Relaxed point defects in Ga3InO6 (Cm)

Each is one defect in a periodic cell, named by the atoms that it adds and removes. Nearby atoms may have rearranged, and its site needn't be the most stable one. Unless it was free, the lattice is the bulk crystal's, which may come from another functional.

One interstitial H atom (Ga24HIn8O48, charge +1), loosely relaxed in r2SCAN:
81
Lattice="7.6263 1.5661 -5.7868 -6.2891 7.8303 0.0015 4.9519 7.8303 5.7838" pbc="T T T"
O 3.166 6.26 -5.124
Ga 6.237 1.566 -4.589
Ga 6.247 4.685 -4.582
O 7.236 3.116 -4.326
O 0.948 7.845 -4.316
Ga 2.872 4.672 -4.005
Ga 2.843 7.748 -3.918
Ga 2.839 11.046 -3.919
O 4.832 1.571 -3.364
O 4.829 4.681 -3.361
O 4.819 7.839 -3.395
O 2.686 9.399 -2.663
O 2.686 3.119 -2.587
O 2.694 6.247 -2.584
O 2.691 12.531 -2.575
In -1.508 7.832 -1.856
In 4.759 9.395 -1.85
In 4.731 3.113 -1.811
In 4.761 6.254 -1.841
In 4.761 12.525 -1.827
O 0.523 4.703 -1.41
O 6.823 6.266 -1.422
O 0.564 7.832 -1.447
O 6.824 9.394 -1.424
O 0.535 10.955 -1.448
O 6.831 12.528 -1.425
Ga 1.479 3.14 -1.155
Ga 7.78 7.831 -1.164
Ga 1.505 9.401 -1.174
Ga 7.778 10.958 -1.165
Ga 1.49 6.258 -1.145
Ga 1.47 12.526 -1.147
O 4.3 4.694 -0.505
O -2.007 6.308 -0.482
O 4.272 7.83 -0.539
O -2.01 9.35 -0.478
O 10.576 9.404 -0.519
O 4.291 10.952 -0.521
O 4.3 14.093 -0.508
O -4.348 7.834 0.535
H -3.386 7.844 0.453
O 8.143 7.83 0.64
O 1.838 9.404 0.637
O 8.135 10.953 0.645
O 1.833 3.133 0.659
O 1.839 6.268 0.656
O 1.84 12.531 0.653
Ga 4.918 4.713 1.214
Ga -1.327 6.248 1.221
Ga 4.898 7.836 1.175
Ga -1.327 9.415 1.225
Ga 4.909 10.959 1.202
Ga 4.933 14.09 1.2
O -0.407 4.676 1.511
O 5.869 6.282 1.501
O -0.401 7.83 1.514
O 5.866 9.391 1.498
O -0.401 10.983 1.501
O 5.88 12.52 1.499
Ga 1.541 4.71 1.789
Ga 1.542 7.84 1.78
Ga 7.817 9.393 1.763
Ga 1.543 10.969 1.784
Ga 1.536 14.096 1.766
O 3.488 4.69 2.423
O 3.489 7.836 2.413
O -2.805 9.386 2.396
O 3.486 10.978 2.418
O 3.508 14.101 2.416
O 1.346 6.259 3.183
O 1.344 9.404 3.178
O 1.355 12.554 3.197
O 1.373 15.665 3.158
In 3.382 6.267 3.943
In 3.379 9.409 3.939
In 3.398 12.548 3.96
O 5.454 9.412 4.367
O -0.831 14.082 4.371
Ga 0.062 15.663 4.442
Ga 0.156 12.525 4.632
O 2.945 10.974 5.278

One interstitial H atom (Ga24HIn8O48, charge -1), loosely relaxed in r2SCAN:
81
Lattice="7.6263 1.5661 -5.7868 -6.2891 7.8303 0.0015 4.9519 7.8303 5.7838" pbc="T T T"
O 3.167 6.278 -5.156
Ga 6.265 1.571 -4.578
Ga 6.263 4.694 -4.568
O 7.229 3.132 -4.316
O 0.912 7.823 -4.311
Ga 2.866 4.72 -4.024
Ga 2.864 7.834 -4.014
Ga 2.89 10.961 -4.049
O 4.801 1.572 -3.41
O 4.796 4.693 -3.407
O 4.847 7.807 -3.387
O 2.71 9.346 -2.69
O 2.705 12.575 -2.699
O 2.641 3.139 -2.627
O 2.719 6.278 -2.603
In 4.802 6.248 -1.855
In -1.476 7.851 -1.86
In 4.74 9.386 -1.871
In 4.728 12.52 -1.874
In 4.634 3.134 -1.84
O 6.839 9.308 -1.477
O 0.352 10.955 -1.514
O 6.824 12.57 -1.483
O 0.536 4.759 -1.423
O 6.875 6.145 -1.43
O 0.6 7.932 -1.429
Ga 1.438 3.164 -1.191
Ga 1.51 6.337 -1.178
Ga 7.776 7.741 -1.189
Ga 1.568 9.566 -1.156
Ga 7.662 10.943 -1.179
Ga 1.564 12.351 -1.162
H 2.575 10.962 -0.909
O 4.238 4.726 -0.514
O -1.965 6.286 -0.537
O 4.307 7.821 -0.529
O -2.052 9.369 -0.521
O 10.597 9.388 -0.512
O 4.776 10.952 -0.529
O 4.29 14.082 -0.533
O 1.855 3.137 0.595
O 1.818 6.278 0.643
O -4.445 7.827 0.605
O 8.128 7.808 0.623
O 8.057 10.96 0.626
O 1.773 9.373 0.709
O 1.772 12.55 0.702
Ga 4.921 4.704 1.177
Ga -1.37 6.26 1.182
Ga 4.89 7.829 1.197
Ga -1.374 9.394 1.17
Ga 4.906 14.092 1.18
Ga 5.005 10.953 1.254
O -0.417 4.7 1.483
O 5.853 6.275 1.501
O -0.438 7.828 1.496
O -0.434 10.962 1.476
O 5.885 9.349 1.562
O 5.88 12.563 1.558
Ga 7.827 9.368 1.744
Ga 1.536 4.697 1.754
Ga 1.5 7.824 1.799
Ga 1.517 10.962 1.794
Ga 1.514 14.102 1.788
O 3.504 4.71 2.397
O 3.473 7.839 2.416
O -2.8 9.392 2.384
O 3.519 10.961 2.403
O 3.5 14.108 2.405
O 1.364 6.253 3.176
O 1.322 9.407 3.229
O 1.372 12.531 3.205
O 1.381 15.655 3.177
In 3.413 6.263 3.933
In 3.419 12.542 3.929
In 3.372 9.399 3.951
O 5.461 9.41 4.348
O -0.801 14.115 4.336
Ga 0.147 12.546 4.605
Ga 0.158 15.684 4.586
O 2.996 10.98 5.274

One interstitial H atom (Ga24HIn8O48, atomic moments summing to 0.7 μB), loosely relaxed in r2SCAN:
81
Lattice="7.6263 1.5661 -5.7868 -6.2891 7.8303 0.0015 4.9519 7.8303 5.7838" pbc="T T T"
O 3.164 6.262 -5.137
Ga 6.236 1.56 -4.579
Ga 6.263 4.701 -4.573
O 7.201 3.131 -4.261
O 0.914 7.822 -4.262
Ga 2.87 4.695 -3.999
Ga 2.868 7.83 -3.999
Ga 2.868 10.956 -4
O 4.823 1.56 -3.365
O 4.831 4.703 -3.371
O 4.832 7.828 -3.368
O 2.707 3.143 -2.598
O 2.695 6.269 -2.596
O 2.696 9.395 -2.599
O 2.697 12.525 -2.594
In 4.759 3.131 -1.844
In 4.751 6.263 -1.838
In -1.545 7.825 -1.833
In 4.753 9.393 -1.841
In 4.756 12.525 -1.843
O 0.542 4.713 -1.42
O 6.828 6.258 -1.43
O 0.534 7.835 -1.419
O 6.83 9.387 -1.43
O 0.54 10.962 -1.415
O 6.829 12.509 -1.424
Ga 1.506 3.157 -1.166
Ga 1.495 6.276 -1.159
Ga 7.78 7.823 -1.159
Ga 1.492 9.397 -1.161
Ga 7.785 10.947 -1.161
Ga 1.494 12.527 -1.159
O 4.295 4.692 -0.513
O -1.986 6.253 -0.509
O 4.294 7.828 -0.511
O -1.981 9.398 -0.51
O 10.409 9.393 -0.503
O 4.3 10.961 -0.514
O 4.318 14.095 -0.508
O -4.421 7.827 0.648
O 1.826 3.128 0.65
O 1.844 6.265 0.653
O 8.125 7.823 0.653
O 1.843 9.391 0.651
O 8.125 10.958 0.653
O 1.847 12.526 0.65
Ga 4.921 4.692 1.202
Ga -1.37 6.263 1.207
Ga 4.923 7.822 1.203
Ga -1.364 9.393 1.207
Ga 4.923 10.953 1.201
Ga 4.922 14.084 1.216
O -0.41 4.7 1.501
O 5.882 6.257 1.475
O -0.41 7.827 1.502
O 5.881 9.387 1.478
O -0.41 10.96 1.502
O 5.876 12.519 1.506
Ga 1.532 4.696 1.787
Ga 1.533 7.827 1.787
Ga 7.816 9.391 1.789
Ga 1.536 10.958 1.783
Ga 1.531 14.089 1.79
O 3.493 4.691 2.411
O 3.503 7.825 2.43
O -2.792 9.393 2.417
O 3.498 10.958 2.411
O 3.492 14.092 2.42
O 1.359 6.255 3.19
O 1.36 9.393 3.187
O 1.371 12.511 3.187
O 1.352 15.656 3.195
In 3.415 6.253 3.942
In 3.417 9.398 3.94
In 3.423 12.522 3.943
O 5.512 9.437 4.283
O -0.776 14.052 4.28
Ga 0.166 12.5 4.618
Ga 0.131 15.66 4.619
O 2.977 10.952 5.277
H 4.632 7.826 5.421
